Relaxed structures from a DFT study of Si on Rh's site at the 1/2⟨110⟩ edge dislocation in Rh (Fm-3m)

They can include metastable forms and reference structures, such as a clean host or a free molecule. Learned potentials proposed many of the starting structures, and made any amorphous part.

The defect in the dipole's cell (Rh743Si), relaxed in PBEsol with the first 500 atoms held:
744
Lattice="41.6992 0 0 0.0692 26.1953 2.3156 0 0 9.2623" pbc="T T T"
Rh 16.78 1.034 0.742
Rh 36.153 1.019 0.745
Rh 14 1.176 0.719
Rh 38.925 1.153 0.724
Rh 0.006 1.285 0.7
Rh 11.214 1.309 0.691
Rh 2.791 1.379 0.671
Rh 5.601 1.407 0.656
Rh 8.422 1.389 0.664
Rh 30.493 7.317 0.715
Rh 33.156 7.396 0.716
Rh 35.806 7.503 0.72
Rh 38.43 7.634 0.739
Rh 25.084 0.738 0.801
Rh 27.861 0.737 0.801
Rh 22.314 0.795 0.788
Rh 30.628 0.792 0.788
Rh 19.55 0.901 0.766
Rh 33.389 0.894 0.767
Rh 14.578 7.658 0.751
Rh 12.017 7.824 0.811
Rh 41.007 7.792 0.788
Rh 1.848 7.905 0.868
Rh 4.384 7.889 0.949
Rh 9.481 7.899 0.9
Rh 6.939 7.875 0.963
Rh 7.033 3.547 1.344
Rh 12.718 3.399 1.441
Rh 1.308 3.503 1.411
Rh 9.903 3.521 1.391
Rh 4.162 3.551 1.354
Rh 23.738 2.932 1.529
Rh 26.478 2.904 1.532
Rh 29.216 2.93 1.529
Rh 20.998 3.008 1.517
Rh 31.953 3.004 1.519
Rh 18.252 3.119 1.499
Rh 34.696 3.109 1.502
Rh 37.447 3.234 1.481
Rh 15.493 3.253 1.474
Rh 40.213 3.371 1.452
Rh 31.776 9.541 1.483
Rh 34.407 9.638 1.492
Rh 37.022 9.764 1.509
Rh 13.395 9.936 1.548
Rh 39.62 9.91 1.537
Rh 34.248 16.243 1.51
Rh 36.844 16.389 1.54
Rh 0.509 10.043 1.577
Rh 3.093 10.103 1.615
Rh 5.663 10.103 1.632
Rh 8.229 10.099 1.623
Rh 10.809 10.058 1.59
Rh 39.457 16.518 1.558
Rh 0.388 16.619 1.567
Rh 10.941 16.633 1.568
Rh 3.026 16.684 1.574
Rh 5.665 16.708 1.577
Rh 8.304 16.691 1.575
Rh 5.607 5.671 1.94
Rh 2.731 5.662 2.002
Rh 8.459 5.662 1.965
Rh 11.401 5.601 2.108
Rh 16.992 5.339 2.244
Rh 35.967 5.327 2.25
Rh 14.24 5.472 2.208
Rh 38.702 5.452 2.223
Rh 41.498 5.583 2.156
Rh 7.062 25.436 2.25
Rh 22.426 5.138 2.272
Rh 25.132 5.09 2.277
Rh 27.836 5.09 2.277
Rh 30.541 5.136 2.273
Rh 19.714 5.225 2.262
Rh 33.25 5.219 2.264
Rh 33.052 11.78 2.257
Rh 35.662 11.901 2.276
Rh 38.263 12.043 2.299
Rh 12.157 12.201 2.336
Rh 40.862 12.181 2.328
Rh 35.438 18.519 2.309
Rh 38.056 18.652 2.33
Rh 1.667 18.846 2.336
Rh 40.704 18.763 2.335
Rh 4.334 18.893 2.336
Rh 7.002 18.897 2.336
Rh 9.669 18.858 2.336
Rh 34.92 25 2.33
Rh 37.693 25.135 2.309
Rh 15.367 25.154 2.306
Rh 12.598 25.284 2.283
Rh 40.458 25.262 2.287
Rh 1.52 25.368 2.266
Rh 4.286 25.429 2.251
Rh 9.834 25.385 2.261
Rh 1.765 12.274 2.36
Rh 4.365 12.309 2.383
Rh 6.959 12.308 2.386
Rh 9.555 12.281 2.368
Rh 29.353 24.784 2.384
Rh 32.139 24.871 2.355
Rh 15.391 1.105 3.046
Rh 37.538 1.086 3.05
Rh 12.607 1.247 3.021
Rh 40.314 1.221 3.028
Rh 1.398 1.339 3
Rh 4.191 1.401 2.976
Rh 7.014 1.404 2.972
Rh 9.82 1.358 2.991
Rh 29.16 7.291 3.031
Rh 31.826 7.352 3.031
Rh 34.484 7.447 3.033
Rh 15.878 7.583 3.05
Rh 37.122 7.566 3.042
Rh 34.305 14.039 3.05
Rh 26.473 0.73 3.118
Rh 20.932 0.843 3.093
Rh 23.698 0.76 3.112
Rh 29.246 0.758 3.112
Rh 32.009 0.839 3.093
Rh 18.166 0.966 3.069
Rh 34.77 0.955 3.071
Rh 13.291 7.742 3.093
Rh 39.725 7.71 3.074
Rh 0.58 7.864 3.14
Rh 36.904 14.182 3.078
Rh 39.507 14.319 3.099
Rh 0.423 14.427 3.116
Rh 10.9 14.44 3.12
Rh 3.044 14.491 3.131
Rh 5.663 14.512 3.139
Rh 8.281 14.496 3.134
Rh 36.52 20.767 3.131
Rh 39.245 20.887 3.111
Rh 0.26 20.987 3.099
Rh 11.084 21.003 3.098
Rh 2.967 21.057 3.092
Rh 5.671 21.086 3.089
Rh 8.376 21.067 3.091
Rh 3.115 7.908 3.229
Rh 10.748 7.88 3.169
Rh 33.753 20.635 3.176
Rh 5.66 7.875 3.282
Rh 8.213 7.888 3.255
Rh 2.727 3.541 3.696
Rh 5.598 3.55 3.658
Rh 8.47 3.543 3.677
Rh 11.318 3.47 3.736
Rh 25.108 2.911 3.847
Rh 27.847 2.91 3.847
Rh 22.369 2.965 3.84
Rh 30.584 2.962 3.841
Rh 19.627 3.06 3.824
Rh 33.324 3.054 3.827
Rh 16.875 3.184 3.803
Rh 36.07 3.17 3.808
Rh 14.108 3.325 3.774
Rh 38.828 3.302 3.783
Rh 41.604 3.441 3.75
Rh 33.093 9.586 3.803
Rh 35.717 9.698 3.815
Rh 38.323 9.835 3.837
Rh 35.545 16.317 3.842
Rh 1.567 23.199 3.843
Rh 9.782 23.215 3.841
Rh 4.304 23.256 3.836
Rh 7.043 23.263 3.835
Rh 12.102 10.006 3.884
Rh 40.914 9.983 3.872
Rh 1.802 10.084 3.913
Rh 4.38 10.106 3.942
Rh 6.945 10.101 3.946
Rh 9.517 10.087 3.924
Rh 38.149 16.457 3.866
Rh 40.77 16.573 3.879
Rh 1.706 16.656 3.886
Rh 4.346 16.701 3.892
Rh 6.985 16.704 3.892
Rh 9.623 16.667 3.887
Rh 32.239 22.713 3.938
Rh 35.018 22.852 3.903
Rh 37.778 22.985 3.877
Rh 12.524 23.124 3.856
Rh 40.526 23.104 3.858
Rh 9.921 5.642 4.338
Rh 4.181 5.672 4.271
Rh 7.027 5.668 4.258
Rh 1.252 5.631 4.398
Rh 15.623 5.404 4.545
Rh 12.839 5.542 4.488
Rh 40.089 5.519 4.515
Rh 23.779 5.109 4.591
Rh 26.484 5.084 4.593
Rh 29.188 5.107 4.591
Rh 21.071 5.178 4.583
Rh 31.895 5.173 4.585
Rh 18.355 5.279 4.57
Rh 34.607 5.27 4.573
Rh 37.33 5.388 4.554
Rh 34.359 11.836 4.581
Rh 36.964 11.971 4.602
Rh 39.562 12.115 4.629
Rh 34.145 18.441 4.602
Rh 36.742 18.589 4.638
Rh 39.378 18.711 4.65
Rh 16.755 25.083 4.633
Rh 36.308 25.068 4.635
Rh 13.981 25.221 4.61
Rh 39.076 25.2 4.614
Rh 0.14 25.319 4.592
Rh 11.216 25.34 4.587
Rh 2.901 25.405 4.573
Rh 5.673 25.44 4.565
Rh 8.449 25.417 4.569
Rh 0.464 12.235 4.659
Rh 10.856 12.248 4.668
Rh 3.066 12.298 4.689
Rh 5.662 12.311 4.703
Rh 8.256 12.3 4.695
Rh 0.334 18.808 4.651
Rh 11.001 18.823 4.651
Rh 3 18.874 4.652
Rh 5.669 18.9 4.652
Rh 8.336 18.883 4.652
Rh 30.748 24.82 4.686
Rh 33.53 24.933 4.658
Rh 0.006 1.285 5.331
Rh 11.214 1.309 5.322
Rh 2.791 1.379 5.302
Rh 5.601 1.407 5.287
Rh 8.422 1.389 5.295
Rh 30.493 7.317 5.347
Rh 33.156 7.396 5.347
Rh 25.084 0.738 5.432
Rh 27.861 0.737 5.432
Rh 22.314 0.795 5.419
Rh 30.628 0.792 5.419
Rh 19.55 0.901 5.397
Rh 33.389 0.894 5.398
Rh 16.78 1.034 5.373
Rh 36.153 1.019 5.376
Rh 14 1.176 5.35
Rh 38.925 1.153 5.355
Rh 35.806 7.503 5.351
Rh 38.43 7.634 5.37
Rh 14.578 7.658 5.382
Rh 12.017 7.824 5.443
Rh 41.007 7.792 5.419
Rh 35.604 14.11 5.38
Rh 38.204 14.253 5.405
Rh 40.813 14.378 5.423
Rh 1.733 14.465 5.44
Rh 9.59 14.474 5.443
Rh 37.885 20.829 5.435
Rh 40.603 20.94 5.42
Rh 1.614 21.026 5.41
Rh 9.729 21.04 5.409
Rh 12.44 20.958 5.419
Rh 4.32 21.077 5.406
Rh 7.023 21.083 5.405
Rh 1.848 7.905 5.5
Rh 9.481 7.899 5.531
Rh 4.354 14.506 5.452
Rh 6.972 14.509 5.454
Rh 35.145 20.702 5.464
Rh 4.384 7.889 5.58
Rh 6.939 7.875 5.594
Rh 1.308 3.503 6.042
Rh 7.033 3.547 5.975
Rh 9.903 3.521 6.022
Rh 4.162 3.551 5.985
Rh 20.998 3.008 6.148
Rh 18.252 3.119 6.13
Rh 34.696 3.109 6.133
Rh 37.447 3.234 6.112
Rh 15.493 3.252 6.105
Rh 12.718 3.399 6.072
Rh 40.213 3.371 6.083
Rh 31.776 9.541 6.114
Rh 34.407 9.638 6.123
Rh 37.022 9.764 6.14
Rh 34.248 16.243 6.141
Rh 5.673 23.266 6.15
Rh 23.738 2.932 6.16
Rh 26.478 2.904 6.163
Rh 29.216 2.93 6.161
Rh 31.953 3.004 6.15
Rh 13.395 9.936 6.179
Rh 39.62 9.91 6.169
Rh 0.509 10.043 6.208
Rh 3.093 10.103 6.246
Rh 10.809 10.058 6.221
Rh 36.844 16.389 6.171
Rh 39.457 16.518 6.189
Rh 0.388 16.619 6.198
Rh 10.941 16.633 6.199
Rh 3.026 16.684 6.205
Rh 5.665 16.708 6.208
Rh 8.304 16.691 6.206
Rh 33.633 22.782 6.235
Rh 36.4 22.92 6.205
Rh 39.153 23.047 6.183
Rh 13.897 23.066 6.181
Rh 0.198 23.155 6.166
Rh 2.935 23.233 6.154
Rh 8.413 23.245 6.153
Rh 11.152 23.174 6.163
Rh 5.663 10.103 6.263
Rh 8.229 10.099 6.254
Rh 2.731 5.662 6.633
Rh 5.607 5.671 6.571
Rh 8.459 5.662 6.597
Rh 11.401 5.601 6.739
Rh 14.24 5.472 6.839
Rh 41.498 5.583 6.787
Rh 22.426 5.138 6.903
Rh 25.132 5.09 6.908
Rh 27.836 5.09 6.908
Rh 30.541 5.136 6.904
Rh 19.714 5.225 6.893
Rh 33.25 5.219 6.895
Rh 16.992 5.339 6.875
Rh 35.967 5.327 6.881
Rh 38.702 5.452 6.854
Rh 33.052 11.78 6.888
Rh 35.662 11.901 6.907
Rh 38.263 12.043 6.93
Rh 35.438 18.519 6.94
Rh 37.693 25.135 6.94
Rh 15.367 25.154 6.937
Rh 12.598 25.284 6.914
Rh 40.458 25.262 6.919
Rh 1.52 25.368 6.897
Rh 4.286 25.429 6.883
Rh 7.062 25.436 6.881
Rh 9.834 25.385 6.892
Rh 12.157 12.201 6.967
Rh 40.862 12.181 6.959
Rh 1.765 12.274 6.991
Rh 4.365 12.309 7.014
Rh 6.959 12.308 7.017
Rh 9.555 12.281 6.999
Rh 38.056 18.652 6.961
Rh 1.667 18.846 6.967
Rh 40.704 18.763 6.967
Rh 4.334 18.893 6.967
Rh 7.002 18.897 6.967
Rh 9.669 18.858 6.967
Rh 29.353 24.784 7.015
Rh 32.139 24.871 6.986
Rh 34.92 25 6.961
Rh 1.398 1.339 7.631
Rh 4.191 1.401 7.607
Rh 7.014 1.404 7.603
Rh 9.82 1.358 7.622
Rh 26.473 0.73 7.749
Rh 20.932 0.843 7.724
Rh 23.698 0.76 7.743
Rh 29.246 0.758 7.742
Rh 32.009 0.839 7.724
Rh 18.166 0.966 7.7
Rh 34.77 0.955 7.702
Rh 15.391 1.105 7.677
Rh 37.538 1.086 7.681
Rh 12.607 1.247 7.652
Rh 40.314 1.221 7.659
Rh 29.16 7.291 7.662
Rh 31.826 7.352 7.662
Rh 34.484 7.447 7.663
Rh 15.878 7.583 7.681
Rh 37.122 7.566 7.673
Rh 13.291 7.742 7.723
Rh 39.725 7.71 7.705
Rh 34.305 14.039 7.682
Rh 36.904 14.182 7.709
Rh 39.507 14.319 7.73
Rh 0.423 14.427 7.747
Rh 39.245 20.887 7.742
Rh 0.26 20.987 7.73
Rh 11.084 21.003 7.729
Rh 2.967 21.057 7.723
Rh 5.671 21.086 7.721
Rh 8.376 21.067 7.722
Rh 0.58 7.864 7.771
Rh 10.748 7.88 7.8
Rh 10.9 14.44 7.751
Rh 3.044 14.491 7.762
Rh 5.663 14.512 7.77
Rh 8.281 14.496 7.765
Rh 33.753 20.635 7.808
Rh 36.52 20.767 7.763
Rh 3.115 7.909 7.86
Rh 5.66 7.875 7.913
Rh 8.213 7.888 7.885
Rh 2.727 3.541 8.327
Rh 5.598 3.55 8.288
Rh 8.47 3.543 8.308
Rh 16.874 3.183 8.434
Rh 36.07 3.17 8.439
Rh 14.108 3.325 8.405
Rh 38.828 3.302 8.414
Rh 41.604 3.441 8.381
Rh 11.318 3.469 8.366
Rh 33.093 9.586 8.434
Rh 35.717 9.698 8.446
Rh 25.108 2.911 8.478
Rh 27.847 2.91 8.478
Rh 22.369 2.965 8.471
Rh 30.584 2.962 8.472
Rh 19.627 3.06 8.455
Rh 33.324 3.054 8.457
Rh 38.323 9.835 8.468
Rh 12.102 10.006 8.515
Rh 40.914 9.983 8.503
Rh 1.802 10.084 8.544
Rh 35.545 16.317 8.473
Rh 38.149 16.457 8.497
Rh 40.77 16.573 8.51
Rh 1.706 16.656 8.517
Rh 4.346 16.701 8.523
Rh 6.985 16.704 8.523
Rh 9.623 16.667 8.518
Rh 35.018 22.852 8.534
Rh 37.778 22.985 8.508
Rh 12.524 23.124 8.487
Rh 40.526 23.104 8.489
Rh 1.567 23.199 8.474
Rh 9.782 23.215 8.472
Rh 4.304 23.256 8.467
Rh 7.043 23.263 8.466
Rh 4.38 10.106 8.573
Rh 6.945 10.101 8.577
Rh 9.517 10.087 8.555
Rh 32.239 22.713 8.569
Rh 4.181 5.672 8.902
Rh 7.027 5.668 8.889
Rh 1.251 5.631 9.029
Rh 9.921 5.642 8.969
Rh 12.839 5.542 9.119
Rh 40.089 5.519 9.145
Rh 23.779 5.109 9.221
Rh 26.484 5.084 9.224
Rh 29.188 5.107 9.222
Rh 21.071 5.178 9.214
Rh 31.895 5.173 9.216
Rh 18.355 5.279 9.201
Rh 34.607 5.27 9.204
Rh 15.623 5.404 9.176
Rh 37.33 5.388 9.185
Rh 34.359 11.836 9.212
Rh 36.964 11.971 9.233
Rh 34.145 18.441 9.233
Rh 13.981 25.221 9.241
Rh 39.076 25.2 9.245
Rh 0.14 25.319 9.223
Rh 11.216 25.34 9.218
Rh 2.901 25.405 9.204
Rh 5.673 25.44 9.196
Rh 8.449 25.417 9.2
Rh 39.562 12.115 9.259
Rh 0.464 12.235 9.29
Rh 10.856 12.248 9.299
Rh 3.066 12.298 9.32
Rh 5.662 12.311 9.334
Rh 8.256 12.3 9.326
Rh 36.742 18.589 9.269
Rh 39.378 18.711 9.28
Rh 0.334 18.808 9.282
Rh 11.001 18.823 9.282
Rh 3 18.874 9.282
Rh 5.669 18.9 9.283
Rh 8.336 18.883 9.282
Rh 30.748 24.82 9.317
Rh 33.53 24.933 9.288
Rh 16.755 25.083 9.264
Rh 36.308 25.068 9.266
Rh 35.604 14.11 10.011
Rh 38.204 14.253 10.035
Rh 1.614 21.026 10.041
Rh 9.729 21.04 10.04
Rh 12.44 20.958 10.05
Rh 4.32 21.078 10.036
Rh 7.023 21.083 10.036
Rh 40.813 14.378 10.054
Rh 1.733 14.465 10.071
Rh 4.354 14.506 10.083
Rh 6.972 14.509 10.085
Rh 9.59 14.474 10.074
Rh 35.145 20.702 10.095
Rh 37.885 20.829 10.066
Rh 40.603 20.94 10.051
Rh 36.4 22.92 10.836
Rh 39.153 23.047 10.813
Rh 13.897 23.066 10.812
Rh 0.198 23.155 10.796
Rh 2.935 23.233 10.785
Rh 8.413 23.245 10.784
Rh 11.152 23.174 10.794
Rh 5.673 23.266 10.781
Rh 33.633 22.782 10.866
Rh 22.491 7.319 0.715
Rh 25.158 7.275 0.715
Rh 27.826 7.275 0.715
Rh 19.832 7.402 0.717
Rh 17.188 7.516 0.725
Rh 29.074 16.066 1.432
Rh 21.223 9.544 1.484
Rh 23.86 9.481 1.477
Rh 26.498 9.463 1.474
Rh 29.138 9.482 1.477
Rh 18.598 9.649 1.496
Rh 15.988 9.783 1.516
Rh 21.368 16.118 1.46
Rh 31.658 16.115 1.468
Rh 18.783 16.253 1.51
Rh 16.183 16.405 1.542
Rh 13.571 16.535 1.558
Rh 25.232 18.298 2.088
Rh 27.786 18.285 2.092
Rh 22.575 11.695 2.248
Rh 25.192 11.665 2.229
Rh 27.811 11.663 2.228
Rh 30.432 11.699 2.24
Rh 22.692 18.271 2.166
Rh 30.326 18.262 2.17
Rh 20.158 18.364 2.247
Rh 19.961 11.788 2.259
Rh 17.352 11.916 2.279
Rh 14.754 12.065 2.305
Rh 32.865 18.359 2.255
Rh 17.595 18.529 2.304
Rh 14.978 18.669 2.329
Rh 12.331 18.78 2.334
Rh 18.147 25.01 2.328
Rh 23.721 24.786 2.384
Rh 26.54 24.764 2.396
Rh 20.932 24.874 2.355
Rh 23.824 7.292 3.03
Rh 26.492 7.269 3.03
Rh 21.16 7.356 3.031
Rh 18.507 7.456 3.035
Rh 21.312 13.933 3.022
Rh 23.909 13.876 2.991
Rh 26.503 13.862 2.976
Rh 29.1 13.869 2.989
Rh 31.704 13.924 3.018
Rh 18.715 14.05 3.051
Rh 16.118 14.199 3.08
Rh 13.515 14.338 3.102
Rh 16.528 20.782 3.133
Rh 13.799 20.905 3.111
Rh 19.301 20.643 3.184
Rh 22.202 20.535 3.324
Rh 30.873 20.53 3.304
Rh 25.112 20.504 3.419
Rh 27.954 20.497 3.415
Rh 25.228 16.071 3.731
Rh 27.792 16.066 3.734
Rh 22.541 9.513 3.794
Rh 25.18 9.467 3.79
Rh 27.818 9.467 3.79
Rh 30.457 9.507 3.795
Rh 19.909 9.593 3.805
Rh 17.29 9.713 3.821
Rh 14.69 9.859 3.846
Rh 22.653 16.088 3.761
Rh 30.367 16.08 3.763
Rh 20.067 16.178 3.806
Rh 32.954 16.172 3.805
Rh 17.48 16.33 3.843
Rh 14.878 16.474 3.866
Rh 12.257 16.589 3.879
Rh 20.825 22.715 3.941
Rh 18.04 22.863 3.904
Rh 15.275 23.003 3.876
Rh 23.667 22.629 3.999
Rh 26.539 22.621 4.024
Rh 29.408 22.625 3.993
Rh 23.961 18.275 4.434
Rh 26.511 18.296 4.398
Rh 29.06 18.265 4.443
Rh 26.503 11.659 4.542
Rh 29.122 11.675 4.549
Rh 21.428 18.296 4.522
Rh 31.595 18.294 4.531
Rh 21.266 11.739 4.571
Rh 23.886 11.678 4.555
Rh 31.743 11.733 4.564
Rh 18.653 11.848 4.583
Rh 16.052 11.989 4.607
Rh 13.456 12.138 4.636
Rh 18.884 18.446 4.6
Rh 16.291 18.604 4.636
Rh 13.656 18.728 4.648
Rh 22.325 24.822 4.687
Rh 25.127 24.768 4.709
Rh 27.951 24.767 4.708
Rh 19.539 24.94 4.657
Rh 22.491 7.321 5.345
Rh 25.158 7.275 5.346
Rh 27.824 7.278 5.347
Rh 19.832 7.402 5.348
Rh 22.613 13.894 5.314
Rh 25.21 13.862 5.298
Rh 27.8 13.862 5.297
Rh 30.401 13.889 5.318
Rh 33.005 13.975 5.35
Rh 17.19 7.519 5.357
Rh 20.013 13.983 5.355
Rh 17.419 14.124 5.384
Rh 14.819 14.272 5.407
Rh 12.209 14.395 5.427
Rh 15.161 20.847 5.436
Rh 32.337 20.574 5.54
Rh 17.906 20.713 5.469
Rh 20.733 20.578 5.556
Rh 23.677 20.512 5.704
Rh 26.531 20.499 5.743
Rh 29.397 20.504 5.694
Rh 26.5 16.067 6.046
Rh 21.224 9.544 6.115
Rh 23.859 9.482 6.108
Rh 26.496 9.467 6.106
Rh 29.138 9.482 6.108
Rh 18.6 9.654 6.129
Rh 15.988 9.783 6.147
Rh 21.381 16.122 6.123
Rh 23.933 16.072 6.067
Rh 29.076 16.066 6.059
Rh 31.659 16.115 6.099
Rh 18.787 16.248 6.139
Rh 16.185 16.404 6.169
Rh 13.572 16.535 6.189
Rh 19.429 22.788 6.236
Rh 16.655 22.935 6.205
Rh 25.103 22.626 6.332
Rh 27.974 22.619 6.331
Rh 22.237 22.658 6.283
Rh 30.833 22.655 6.277
Rh 25.231 18.294 6.721
Rh 27.787 18.279 6.729
Rh 22.693 18.266 6.801
Rh 30.326 18.262 6.801
Rh 22.576 11.705 6.876
Rh 25.195 11.659 6.86
Rh 27.812 11.662 6.86
Rh 30.432 11.699 6.872
Rh 19.958 11.785 6.89
Rh 17.351 11.916 6.911
Rh 14.754 12.065 6.936
Rh 20.162 18.365 6.882
Rh 32.865 18.36 6.886
Rh 17.596 18.527 6.939
Rh 14.979 18.67 6.96
Rh 12.332 18.78 6.966
Rh 23.722 24.787 7.016
Rh 26.539 24.763 7.027
Rh 20.932 24.875 6.987
Rh 18.147 25.011 6.96
Rh 23.9 13.891 7.627
Rh 26.5 13.861 7.607
Rh 29.099 13.868 7.619
Rh 31.702 13.925 7.649
Rh 23.824 7.293 7.661
Rh 26.492 7.27 7.661
Rh 21.161 7.356 7.662
Rh 18.507 7.456 7.666
Rh 21.324 13.945 7.657
Rh 18.719 14.052 7.682
Rh 16.12 14.199 7.711
Rh 13.517 14.338 7.733
Rh 13.8 20.905 7.742
Rh 19.306 20.641 7.816
Rh 16.529 20.782 7.765
Rh 30.873 20.53 7.935
Rh 22.211 20.53 7.957
Rh 27.955 20.496 8.045
Rh 25.109 20.499 8.053
Rh 22.541 9.513 8.427
Rh 25.178 9.466 8.422
Rh 27.818 9.467 8.422
Rh 30.457 9.507 8.427
Rh 19.909 9.591 8.437
Si 22.658 16.084 8.389
Rh 25.176 16.065 8.363
Rh 27.783 16.065 8.366
Rh 30.356 16.08 8.393
Rh 20.123 16.173 8.435
Rh 32.949 16.172 8.436
Rh 17.29 9.712 8.452
Rh 14.69 9.859 8.477
Rh 17.492 16.329 8.473
Rh 14.891 16.473 8.496
Rh 12.262 16.588 8.51
Rh 18.04 22.862 8.534
Rh 15.275 23.003 8.507
Rh 23.666 22.629 8.63
Rh 29.408 22.624 8.623
Rh 20.827 22.715 8.57
Rh 26.538 22.62 8.655
Rh 26.508 18.294 9.028
Rh 21.446 18.282 9.145
Rh 23.955 18.253 9.068
Rh 29.058 18.266 9.074
Rh 21.268 11.739 9.197
Rh 23.883 11.678 9.181
Rh 26.5 11.66 9.173
Rh 29.12 11.676 9.181
Rh 31.743 11.734 9.195
Rh 18.656 11.848 9.214
Rh 16.053 11.989 9.238
Rh 31.593 18.293 9.162
Rh 18.89 18.445 9.23
Rh 13.456 12.138 9.267
Rh 16.293 18.604 9.268
Rh 13.659 18.727 9.279
Rh 22.326 24.822 9.318
Rh 25.128 24.768 9.34
Rh 27.951 24.767 9.339
Rh 19.54 24.939 9.288
Rh 22.611 13.9 9.947
Rh 25.206 13.86 9.929
Rh 27.799 13.865 9.925
Rh 30.4 13.889 9.949
Rh 20.012 13.98 9.984
Rh 33.004 13.975 9.981
Rh 17.418 14.127 10.011
Rh 14.819 14.271 10.039
Rh 12.209 14.395 10.057
Rh 17.908 20.713 10.099
Rh 15.161 20.847 10.067
Rh 20.725 20.58 10.186
Rh 32.336 20.573 10.171
Rh 23.671 20.507 10.335
Rh 29.398 20.504 10.324
Rh 26.53 20.501 10.37
Rh 23.92 16.073 10.663
Rh 26.497 16.072 10.678
Rh 16.657 22.934 10.836
Rh 22.238 22.658 10.915
Rh 30.832 22.655 10.909
Rh 19.434 22.785 10.867
Rh 25.103 22.623 10.965
Rh 27.974 22.619 10.963
